Relaxed crystal structures

Al3BO6 (P-1), relaxed in r2SCAN:
{"group": "P-1", "cell": {"a": 5.413, "b": 7.074, "c": 5.181, "alpha": 59.39, "beta": 75.11, "gamma": 78.81}, "sites": [["Al", "2i", 0.8325, 0.6954, 0.9589], ["Al", "2i", 0.7467, 0.4814, 0.5646], ["Al", "2i", 0.3843, 0.8358, 0.4967], ["B", "2i", 0.7328, 0.065, 0.0961], ["O", "2i", 0.759, 0.1838, 0.7761], ["O", "2i", 0.7187, 0.8216, 0.2366], ["O", "2i", 0.884, 0.1305, 0.2285], ["O", "2i", 0.4375, 0.132, 0.2474], ["O", "2i", 0.5889, 0.469, 0.2797], ["O", "2i", 0.0471, 0.4712, 0.2547]]}

AlBO3 (C2/c), relaxed in r2SCAN:
{"group": "C2/c", "cell": {"a": 9.238, "b": 7.834, "c": 4.852, "beta": 114.01}, "sites": [["Al", "4e", 0, 0.8947, 0.25], ["Al", "4e", 0, 0.2823, 0.25], ["B", "8f", 0.295, 0.0812, 0.3119], ["O", "8f", 0.118, 0.0922, 0.1692], ["O", "8f", 0.3829, 0.2378, 0.3422], ["O", "8f", 0.3448, 0.9546, 0.1462]]}

AlBO3 (C2/c), relaxed in PBEsol:
{"group": "C2/c", "cell": {"a": 8.48, "b": 7.979, "c": 4.543, "beta": 101.89}, "sites": [["Al", "4e", 0, 0.8989, 0.25], ["Al", "4e", 0, 0.2941, 0.25], ["B", "8f", 0.3035, 0.0853, 0.2058], ["O", "8f", 0.121, 0.0912, 0.1389], ["O", "8f", 0.3776, 0.2294, 0.3682], ["O", "8f", 0.3539, 0.0638, 0.9035]]}
